Relaxed surfaces of BeCN2 (P21/c)

Miller indices refer to the conventional cell with roughly a = 5.0 Å, b = 4.2 Å, c = 6.0 Å, beta = 107.2°. A slab's termination, or an adsorbate's site, needn't be the most stable one. Unless it was free, the lattice is the bulk crystal's, which may come from another functional.

A (001) slab (8 Be, 8 C and 16 N atoms), relaxed in r2SCAN:
32
Lattice="4.2696 0 0 0 5.1044 0 0 0 22.739" pbc="T T F"
N 1.267 4.984 6.987
C 0.748 1.059 7.054
N 3.607 1.125 7.052
Be 2.816 4.815 7.115
N 1.485 2.206 7.176
C 2.855 2.234 7.269
N 3.386 3.398 7.645
Be 0.727 3.598 7.671
Be 3.506 3.634 9.511
N 0.86 3.851 9.59
C 1.365 5.041 9.857
N 2.758 5.095 9.895
N 0.622 1.056 10.058
C 3.506 1.102 10.117
N 2.997 2.289 10.415
Be 1.366 2.504 10.488
Be 2.904 2.6 12.251
N 1.273 2.815 12.324
C 0.764 4.002 12.622
N 3.648 4.048 12.681
N 1.512 0.01 12.844
C 2.905 0.064 12.882
N 3.41 1.253 13.149
Be 0.764 1.47 13.229
Be 3.542 1.506 15.068
N 0.883 1.707 15.094
C 1.415 2.87 15.47
Be 1.454 0.289 15.624
N 2.785 2.898 15.563
N 0.662 3.979 15.687
C 3.522 4.045 15.685
N 3.003 0.12 15.752

A (10-2) slab (16 Be, 16 C and 32 N atoms), relaxed in r2SCAN:
64
Lattice="4.2696 0 0 0 9.913 0 0 0 23.3385" pbc="T T F"
N 1.295 2.718 6.935
N 0.84 7.675 6.935
N 3.659 1.461 7.131
Be 2.871 2.868 7.091
N 2.745 6.418 7.131
Be 3.534 7.824 7.091
C 0.796 1.551 7.16
C 1.338 6.507 7.16
N 1.535 0.448 7.482
C 2.902 0.409 7.521
N 0.599 5.405 7.482
C 3.503 5.366 7.521
N 2.981 4.238 8.015
N 3.423 9.195 8.015
Be 1.314 4.023 8.052
Be 0.82 8.98 8.052
Be 3.482 3.739 9.593
Be 2.922 8.696 9.593
N 0.849 3.517 9.656
N 1.286 8.473 9.656
N 2.743 2.287 10.03
C 1.354 2.356 10.044
N 3.662 7.243 10.03
C 0.781 7.312 10.044
C 3.493 1.231 10.44
N 0.61 1.292 10.439
N 1.525 6.248 10.439
C 2.911 6.187 10.44
N 2.989 0.08 10.862
Be 0.785 4.807 10.922
N 3.415 5.036 10.862
Be 1.35 9.763 10.922
Be 2.919 4.473 12.417
Be 3.485 9.429 12.417
N 1.28 4.244 12.477
N 0.855 9.2 12.477
N 3.66 3.032 12.9
C 0.776 3.093 12.898
C 1.358 8.049 12.898
N 2.745 7.988 12.9
N 1.527 2.036 13.309
C 2.915 1.967 13.294
C 3.489 6.924 13.294
N 0.608 6.993 13.309
Be 0.787 0.584 13.746
N 3.421 0.806 13.683
Be 1.347 5.54 13.746
N 2.984 5.763 13.683
N 1.288 0.085 15.323
Be 2.955 0.3 15.287
N 0.846 5.041 15.323
Be 3.449 5.257 15.287
C 1.368 3.914 15.817
C 0.767 8.871 15.817
N 2.734 3.875 15.857
N 3.67 8.832 15.857
Be 1.399 1.455 16.248
C 3.473 2.772 16.178
N 0.61 2.862 16.208
Be 0.736 6.412 16.248
C 2.931 7.729 16.178
N 1.525 7.819 16.208
N 2.974 1.605 16.403
N 3.43 6.561 16.403
